Relaxed crystal structures

SrFe2O4 (Cmc21), relaxed in r2SCAN:
{"group": "Cmc2_1", "cell": {"a": 8.041, "b": 18.62, "c": 5.255}, "sites": [["Sr", "4a", 0, 0.134, 0.25], ["Sr", "4a", 0, 0.6174, 0.2037], ["Fe", "8b", 0.2706, 0.0438, 0.7159], ["Fe", "8b", 0.2846, 0.2099, 0.7388], ["O", "8b", 0.217, 0.0425, 0.373], ["O", "8b", 0.1953, 0.1265, 0.8739], ["O", "8b", 0.2899, 0.2047, 0.3849], ["O", "4a", 0, 0.4495, 0.2351], ["O", "4a", 0, 0.2841, 0.3543]]}

Sr2Fe3O6Cl (Fmm2), relaxed in r2SCAN:
{"group": "Fmm2", "cell": {"a": 13.793, "b": 13.336, "c": 9.605}, "sites": [["Sr", "8d", 0.2015, 0, 0.182], ["Sr", "8c", 0, 0.1866, 0.783], ["Fe", "16e", 0.383, 0.1308, -0.0379], ["Fe", "8b", 0.25, 0.25, 0.2055], ["O", "8d", 0.1152, 0, 0.4059], ["O", "8c", 0, 0.1876, 0.522], ["O", "16e", 0.2982, 0.1424, 0.108], ["O", "16e", 0.1428, 0.3015, 0.7977], ["Cl", "8d", 0.1237, 0, 0.888]]}

Sr2Co2O5 (Cc), relaxed in r2SCAN:
{"group": "Cc", "cell": {"a": 16.686, "b": 5.572, "c": 5.45, "beta": 108.88}, "sites": [["Sr", "4a", 0, 0.2392, 0], ["Sr", "4a", 0.2229, 0.2595, 0.2214], ["Co", "4a", 0.1187, 0.2512, 0.6213], ["Co", "4a", 0.3605, 0.1911, 0.8287], ["O", "4a", 0.1052, 0.4866, 0.8406], ["O", "4a", 0.1177, 0.0172, 0.3821], ["O", "4a", 0.2502, 0.2881, 0.7609], ["O", "4a", 0.3601, 0.113, 0.4896], ["O", "4a", 0.4655, 0.2987, 0.9858]]}

Sr5Fe6O8N4 (C2), relaxed in r2SCAN:
{"group": "C2", "cell": {"a": 9.816, "b": 5.69, "c": 12.871, "beta": 91.52}, "sites": [["Sr", "2a", 0, 0, 0], ["Sr", "4c", 0.1573, 0.5175, 0.6605], ["Sr", "4c", 0.1805, 0.5191, 0.1646], ["Fe", "4c", 0.0109, 0.9129, 0.2492], ["Fe", "4c", 0.2101, 0.5573, 0.9088], ["Fe", "4c", 0.2314, 0.5536, 0.4168], ["O", "4c", 0.0798, 0.6695, 0.3439], ["O", "4c", 0.1408, 0.0697, 0.6892], ["O", "4c", 0.2096, 0.2589, 0.9802], ["O", "4c", 0.2214, 0.264, 0.4785], ["N", "4c", 0.0645, 0.7132, 0.8514], ["N", "4c", 0.1557, 0.0573, 0.1898]]}

Sr2Fe4O7N (Cc), relaxed in r2SCAN:
{"group": "Cc", "cell": {"a": 7.982, "b": 18.587, "c": 5.271, "beta": 89.85}, "sites": [["Sr", "4a", 0, 0.1321, 0.25], ["Sr", "4a", -0.0027, 0.6184, 0.2076], ["Fe", "4a", 0.2821, 0.0435, 0.7146], ["Fe", "4a", 0.7167, 0.0444, 0.7163], ["Fe", "4a", 0.2816, 0.2099, 0.7406], ["Fe", "4a", 0.7129, 0.2096, 0.7399], ["O", "4a", 0.2162, 0.0413, 0.3758], ["O", "4a", 0.7698, 0.0408, 0.3772], ["O", "4a", 0.1942, 0.1258, 0.8736], ["O", "4a", 0.7971, 0.1244, 0.8779], ["O", "4a", 0.2883, 0.2055, 0.3872], ["O", "4a", 0.7091, 0.2041, 0.3874], ["N", "4a", 0.0087, 0.4482, 0.2276], ["O", "4a", -0.0024, 0.2829, 0.3571]]}

Sr2Fe3O6I (Fmm2), relaxed in r2SCAN:
{"group": "Fmm2", "cell": {"a": 14.11, "b": 13.14, "c": 9.982}, "sites": [["Sr", "8d", 0.2013, 0, 0.195], ["Sr", "8c", 0, 0.2072, 0.7537], ["Fe", "16e", 0.3819, 0.133, 0.9584], ["Fe", "8b", 0.25, 0.25, 0.2009], ["O", "8d", 0.1112, 0, 0.4095], ["O", "8c", 0, 0.1925, 0.5002], ["O", "16e", 0.3052, 0.1451, 0.1065], ["O", "16e", 0.1484, 0.311, 0.7907], ["I", "8d", 0.1249, 0, 0.8949]]}

SrFe2O4 (P-31m), relaxed in r2SCAN:
{"group": "P-31m", "cell": {"a": 5.376, "c": 8.077}, "sites": [["Sr", "1a", 0, 0, 0], ["Sr", "1b", 0, 0, 0.5], ["Fe", "4h", "1/3", "2/3", 0.2257], ["O", "2c", "1/3", "2/3", 0], ["O", "6k", 0.3325, 0, 0.2847]]}

SrFe2O4 (Cm), relaxed in r2SCAN:
{"group": "Cm", "cell": {"a": 5.53, "b": 9.088, "c": 8.02, "beta": 90.27}, "sites": [["Sr", "2a", 0, 0, 0], ["Sr", "2a", 0.0589, 0, 0.4781], ["Fe", "4b", 0.0258, 0.3279, 0.2818], ["Fe", "4b", 0.4722, 0.1737, 0.7329], ["O", "2a", 0.2964, 0, 0.7625], ["O", "2a", 0.7041, 0, 0.2497], ["O", "4b", 0.2025, 0.1652, 0.2116], ["O", "4b", 0.2825, 0.3236, 0.8178], ["O", "4b", 0.4782, 0.1985, 0.5056]]}

SrFe2O4 (Cmc21), relaxed in HSE06:
{"group": "Cmc2_1", "cell": {"a": 8.094, "b": 18.726, "c": 5.291}, "sites": [["Sr", "4a", 0, 0.1311, 0.25], ["Sr", "4a", 0, 0.6208, 0.2094], ["Fe", "8b", 0.2728, 0.0441, 0.7246], ["Fe", "8b", 0.286, 0.2101, 0.7459], ["O", "8b", 0.2177, 0.0415, 0.3834], ["O", "8b", 0.1965, 0.1269, 0.8803], ["O", "8b", 0.29, 0.2054, 0.3936], ["O", "4a", 0, 0.4479, 0.2491], ["O", "4a", 0, 0.2835, 0.3622]]}

Sr2Fe3O6Br (Fmm2), relaxed in r2SCAN:
{"group": "Fmm2", "cell": {"a": 13.888, "b": 13.265, "c": 9.77}, "sites": [["Sr", "8d", 0.2025, 0, 0.182], ["Sr", "8c", 0, 0.1952, 0.7635], ["Fe", "16e", 0.3825, 0.1316, -0.0461], ["Fe", "8b", 0.25, 0.25, 0.1966], ["O", "8d", 0.1134, 0, 0.4013], ["O", "8c", 0, 0.1906, 0.5054], ["O", "16e", 0.3019, 0.1432, 0.1017], ["O", "16e", 0.1454, 0.3062, 0.7877], ["Br", "8d", 0.1245, 0, 0.885]]}

SrFeO2F (Ima2), relaxed in r2SCAN:
{"group": "Ima2", "cell": {"a": 5.638, "b": 5.809, "c": 7.584}, "sites": [["Sr", "4b", 0.25, 0.7419, 0.25], ["Fe", "4b", 0.25, 0.289, -0.0035], ["F", "4a", 0, 0, 0.0348], ["O", "4a", 0, 0, 0.4682], ["O", "4b", 0.25, 0.3099, 0.2529]]}

Sr2Fe3O6Cl (P21), relaxed in r2SCAN:
{"group": "P2_1", "cell": {"a": 13.296, "b": 5.7, "c": 13.602, "beta": 118.75}, "sites": [["Sr", "2a", 0.1409, 0, 0.2848], ["Sr", "2a", 0.1563, 0.0366, 0.8358], ["Sr", "2a", 0.2844, 0.5159, 0.1464], ["Sr", "2a", 0.3348, 0.6347, 0.6764], ["Fe", "2a", 0.075, 0.5745, 0.6654], ["Fe", "2a", 0.0804, 0.5717, 0.4112], ["Fe", "2a", 0.3316, 0.575, 0.9296], ["Fe", "2a", 0.3347, 0.5707, 0.4091], ["Fe", "2a", 0.4042, 0.0771, 0.0758], ["Fe", "2a", 0.4095, 0.0738, 0.3334], ["O", "2a", 0.0185, 0.2964, 0.6897], ["O", "2a", 0.0261, 0.2955, 0.3282], ["O", "2a", 0.114, 0.5788, 0.5561], ["O", "2a", 0.2114, 0.6509, 0.7908], ["O", "2a", 0.2165, 0.6891, 0.4271], ["O", "2a", 0.296, 0.303, 0.9839], ["O", "2a", 0.299, 0.2903, 0.3263], ["O", "2a", 0.3171, 0.8023, 0.0231], ["O", "2a", 0.3309, 0.7894, 0.3026], ["O", "2a", 0.4286, 0.1803, 0.215], ["O", "2a", 0.4443, 0.5597, 0.5548], ["O", "2a", 0.4516, 0.5815, 0.9031], ["Cl", "2a", 0.0458, 0.6175, 0.1081], ["Cl", "2a", 0.3056, 0.1288, 0.7171]]}

Sr2Fe3O6Cl (P-421m), relaxed in r2SCAN:
{"group": "P-42_1m", "cell": {"a": 9.635, "c": 9.684}, "sites": [["Sr", "4e", 0.7029, 0.2029, 0.94], ["Sr", "4e", 0.1867, 0.6867, 0.4544], ["Fe", "2a", 0, 0, 0], ["Fe", "2b", 0, 0, 0.5], ["Fe", "8f", 0.7508, 0.5094, 0.7518], ["O", "4e", 0.6744, 0.1744, 0.1866], ["O", "4e", 0.1302, 0.6302, 0.6971], ["O", "8f", 0.6625, 0.4475, 0.9114], ["O", "8f", 0.3506, 0.4373, 0.6007], ["Cl", "4e", 0.6225, 0.1225, 0.6622]]}
